Relaxed surfaces of Ba2MgB6O12 (R-3)

Miller indices refer to the conventional cell with roughly a = 7.1 Å, c = 16.5 Å. A slab's termination, or an adsorbate's site, needn't be the most stable one. Unless it was free, the lattice is the bulk crystal's, which may come from another functional.

A (01-15) slab (24 B, 8 Ba, 4 Mg and 48 O atoms), relaxed in r2SCAN:
84
Lattice="7.0788 0 0 3.5394 11.6213 0 0 0 26.8524" pbc="T T F"
O 5.371 1.132 8.182
O 2.739 6.556 8.156
B 4.475 0.232 8.445
O 3.086 0.469 8.426
B 3.147 5.354 8.512
O 4.493 4.962 8.635
B 5.635 11.182 8.748
O 4.346 11.443 8.823
O 2.193 4.366 8.881
Ba 7.143 6.082 8.938
O 8.351 10.534 8.919
O 6.068 9.858 9.097
Mg 6.944 1.573 9.262
B 4.89 3.8 9.338
Ba 3.43 8.822 9.329
B 7.414 9.6 9.361
O 6.184 3.568 9.529
B 2.509 3.225 9.636
O 3.87 3.045 9.925
O 7.835 8.498 9.987
O 1.596 2.415 10.151
O 5.409 7.224 10.761
O 6.238 1.08 11.114
O 3.156 6.67 11.204
B 4.531 6.393 11.292
O 7.943 6.013 11.454
B 2.156 5.801 11.647
B 10.201 11.552 11.603
Ba 3.5 0.91 11.76
O 4.469 11.257 11.831
Mg 7.058 7.912 11.917
O 9.269 10.561 11.943
O 4.873 5.21 11.956
Ba 7.066 3.399 12.179
O 2.589 4.642 12.309
B 4.927 10.018 12.318
O 6.219 9.778 12.404
B 3.936 4.292 12.47
B 9.618 9.37 12.593
O 3.922 9.11 12.683
O 4.346 3.195 13.076
O 8.74 8.51 13.065
O 1.879 1.929 13.787
O 6.273 7.244 13.776
O 6.696 1.329 14.169
B 1 1.069 14.26
O 4.4 0.661 14.448
B 6.682 6.147 14.382
B 5.692 0.421 14.535
O 8.03 5.796 14.544
Ba 3.552 7.04 14.673
Mg 3.56 2.527 14.935
O 5.745 5.229 14.897
O 4.888 11.499 14.909
O 9.689 10.803 15.021
Ba 7.119 9.529 15.093
B 8.462 4.637 15.206
B 3.956 10.508 15.25
O 2.675 4.426 15.398
O 7.463 3.769 15.649
B 6.087 4.046 15.56
O 4.38 9.359 15.738
O 5.209 3.214 16.091
O 9.022 8.024 16.701
O 2.784 1.94 16.866
O 6.748 7.394 16.928
B 8.11 7.214 17.217
O 4.434 6.871 17.323
B 3.204 0.839 17.492
Ba 7.188 1.617 17.523
B 5.728 6.639 17.515
Mg 3.674 8.866 17.591
O 4.551 0.58 17.755
Ba 3.476 4.357 17.914
O 5.806 11.526 17.933
O 8.425 6.073 17.972
O 9.812 10.617 18.03
B 8.523 10.878 18.105
O 6.125 5.477 18.217
B 7.472 5.084 18.341
O 7.532 9.97 18.427
B 6.143 10.206 18.407
O 7.879 3.883 18.696
O 5.247 9.307 18.671

A (0001) slab (12 B, 4 Ba, 2 Mg and 24 O atoms), relaxed in r2SCAN:
42
Lattice="7.0788 0 0 -3.5394 6.1305 0 0 0 25.3876" pbc="T T F"
Ba 0 0 8.347
O 2.616 1.021 8.449
O 4.886 1.755 8.449
O 3.116 3.354 8.449
B 3.971 0.673 8.519
B 2.136 2.355 8.519
B 4.511 3.103 8.519
O 0.847 2.556 8.668
O -1.75 4.119 8.668
O 0.902 5.587 8.668
Mg 0 4.087 9.788
O 5.747 0.329 11.252
O 0.951 0.989 11.252
B -0.396 1.388 11.267
O -0.81 2.633 11.251
O 1.664 4.113 11.251
O 3.921 4.812 11.252
B 2.536 5.094 11.267
O -0.854 5.515 11.251
B -2.14 5.78 11.267
Ba 3.539 2.043 11.965
Ba 0 4.087 13.422
B 5.679 0.351 14.121
O 4.394 0.615 14.136
B 1.004 1.037 14.121
O -0.381 1.318 14.136
O 1.875 2.018 14.136
O 4.349 3.497 14.136
B 3.935 4.743 14.121
O 2.589 5.141 14.136
O -2.207 5.802 14.136
Mg 3.539 2.043 15.6
O 2.637 0.544 16.719
O 5.289 2.012 16.719
O 2.692 3.575 16.719
O 0.423 2.776 16.939
B -0.971 3.028 16.869
B 1.403 3.776 16.869
O -1.347 4.376 16.939
O 0.923 5.109 16.939
B -0.432 5.458 16.869
Ba 0 0 17.04

A (01-12) slab (18 B, 6 Ba, 3 Mg and 36 O atoms), relaxed in r2SCAN:
63
Lattice="6.882 0 0 0 7.0788 0 0 0 31.6191" pbc="T T F"
O 3.223 2.505 7.925
Ba 3.075 0.07 8.845
B 4 3.038 8.813
O 4.213 4.421 9.105
O 4.726 2.149 9.684
O 1.133 5.626 10.103
B 4.951 4.877 10.203
O 5.09 6.192 10.434
O 1.417 3.298 10.624
B 5.399 2.542 10.82
B 1.655 4.655 10.829
O 1.862 0.989 11.059
O 5.448 3.918 11.097
Mg 0.041 7.02 11.082
B 2.012 2.283 11.346
O 5.92 1.658 11.674
O 2.501 4.951 11.939
O 2.825 2.646 12.444
B 3.083 3.985 12.782
Ba 4.031 0.034 12.912
O 6.682 6.249 12.924
Ba 6.474 3.532 13.717
O 3.812 4.36 13.821
B 0.579 6.664 13.909
O 0.853 0.932 14.155
O 1.187 5.731 14.755
O 4.685 1.87 14.997
B 1.623 1.388 15.245
O 1.755 2.68 15.464
O 5.088 6.693 15.578
B 5.262 0.993 15.795
Mg 3.641 3.539 15.81
B 2.02 6.086 15.824
O 2.194 0.386 16.042
O 5.526 4.399 16.155
B 5.658 5.691 16.374
O 2.596 5.209 16.622
O 6.094 1.348 16.864
O 6.429 6.147 17.465
B 6.703 0.414 17.71
O 3.469 2.719 17.798
Ba 0.808 3.547 17.903
O 0.599 0.83 18.695
Ba 3.25 7.045 18.707
B 4.198 3.094 18.837
O 4.456 4.433 19.175
O 4.78 2.128 19.68
O 1.361 5.421 19.946
B 5.269 4.796 20.273
Mg 0.358 0.059 20.537
O 1.833 3.161 20.522
O 5.419 6.09 20.56
B 5.626 2.423 20.79
B 1.882 4.537 20.799
O 5.864 3.781 20.996
O 2.191 0.887 21.185
B 2.33 2.202 21.416
O 6.148 1.453 21.516
O 2.556 4.93 21.936
O 3.068 2.658 22.514
B 3.281 4.041 22.806
Ba 4.207 7.009 22.774
O 4.059 4.573 23.694

A (01-15) slab (36 B, 12 Ba, 6 Mg and 72 O atoms), relaxed in r2SCAN with the first 42 atoms held:
126
Lattice="7.0788 0 0 3.5394 11.6213 0 0 0 32.6942" pbc="T T F"
O 1.875 1.869 13.742
O 6.274 7.262 13.819
O 6.695 1.27 14.091
B 0.994 1.015 14.226
O 4.398 0.643 14.406
B 6.683 6.151 14.4
B 5.689 0.412 14.552
O 8.03 5.812 14.581
Ba 3.539 7.083 14.72
Mg 3.539 2.524 14.887
O 5.744 5.227 14.897
O 4.874 11.443 14.876
Ba 7.079 9.588 15.053
B 8.469 4.637 15.221
O 9.667 10.859 15.193
O 2.681 4.406 15.367
B 3.935 10.519 15.373
B 6.085 4.034 15.547
O 7.463 3.779 15.682
O 5.203 3.18 16.032
O 4.345 9.408 15.954
O 2.734 1.872 16.74
O 8.954 8.1 16.663
O 6.695 7.501 17.012
B 8.073 7.246 17.147
B 3.144 0.761 17.321
O 4.398 6.874 17.327
O 4.49 0.422 17.502
B 5.689 6.644 17.473
Ba 7.079 1.693 17.641
O 8.414 6.053 17.797
Mg 3.539 8.756 17.808
O 5.744 11.458 17.818
Ba 3.539 4.198 17.974
O 6.128 5.469 18.113
B 8.469 10.868 18.142
B 7.475 5.129 18.294
O 9.76 10.638 18.288
B 6.085 10.266 18.468
O 7.463 10.01 18.603
O 7.884 4.018 18.875
O 5.203 9.411 18.952
O 5.369 1.135 8.153
O 2.735 6.577 8.183
B 4.471 0.24 8.427
O 3.083 0.464 8.369
B 3.143 5.373 8.528
O 4.49 4.981 8.646
B 5.633 11.184 8.709
O 4.343 11.442 8.768
O 2.189 4.383 8.89
Ba 7.136 6.096 8.96
O 8.348 10.56 8.953
O 6.067 9.869 9.094
Mg 6.947 1.569 9.228
B 4.888 3.807 9.33
Ba 3.427 8.844 9.339
B 7.41 9.618 9.378
O 6.183 3.572 9.516
B 2.507 3.227 9.623
O 3.87 3.041 9.902
O 7.83 8.518 10.008
O 1.596 2.407 10.125
O 5.4 7.253 10.792
O 6.244 1.066 11.076
B 4.525 6.415 11.318
O 3.149 6.701 11.25
O 7.937 6.032 11.48
B 10.206 11.547 11.583
Ba 3.51 0.901 11.736
B 2.151 5.816 11.666
O 4.476 11.23 11.766
Mg 7.062 7.922 11.937
O 4.87 5.219 11.954
O 9.274 10.572 11.968
Ba 7.068 3.375 12.166
O 2.584 4.639 12.291
B 4.928 10.027 12.333
O 6.219 9.782 12.417
B 3.933 4.293 12.455
B 9.621 9.394 12.638
O 3.924 9.153 12.779
O 4.342 3.186 13.042
O 8.738 8.536 13.104
O 5.42 2.744 19.59
O 2.737 8.094 19.652
O 3.154 2.127 19.915
B 4.536 1.886 20.056
B 3.146 6.987 20.239
O 0.859 1.499 20.277
B 2.151 1.253 20.361
O 4.495 6.641 20.403
Ba 7.09 7.905 20.528
O 4.883 0.709 20.726
O 2.209 6.062 20.74
Mg 7.095 3.358 20.757
O 2.603 0.05 20.928
B 4.928 5.464 21.028
Ba 3.569 10.379 20.959
B 7.491 11.354 21.111
O 6.221 5.249 21.214
O 3.93 4.579 21.444
B 2.554 4.866 21.376
O 7.914 10.214 21.618
O 1.679 4.028 21.902
O 5.483 8.873 22.569
O 6.327 2.762 22.686
O 3.209 8.239 22.792
B 4.572 8.053 23.071
O 7.974 7.708 23.178
B 6.747 1.662 23.316
Ba 3.652 2.436 23.355
B 9.269 7.474 23.364
Mg 7.211 9.712 23.466
O 1.012 1.411 23.6
O 5.81 0.721 23.741
Ba 7.021 5.184 23.734
O 4.89 6.897 23.804
O 6.275 11.46 23.926
B 1.446 0.096 23.986
O 2.589 6.3 24.049
B 3.936 5.907 24.166
O 3.995 10.816 24.325
B 9.686 11.04 24.268
O 4.344 4.703 24.511
O 8.789 10.146 24.541
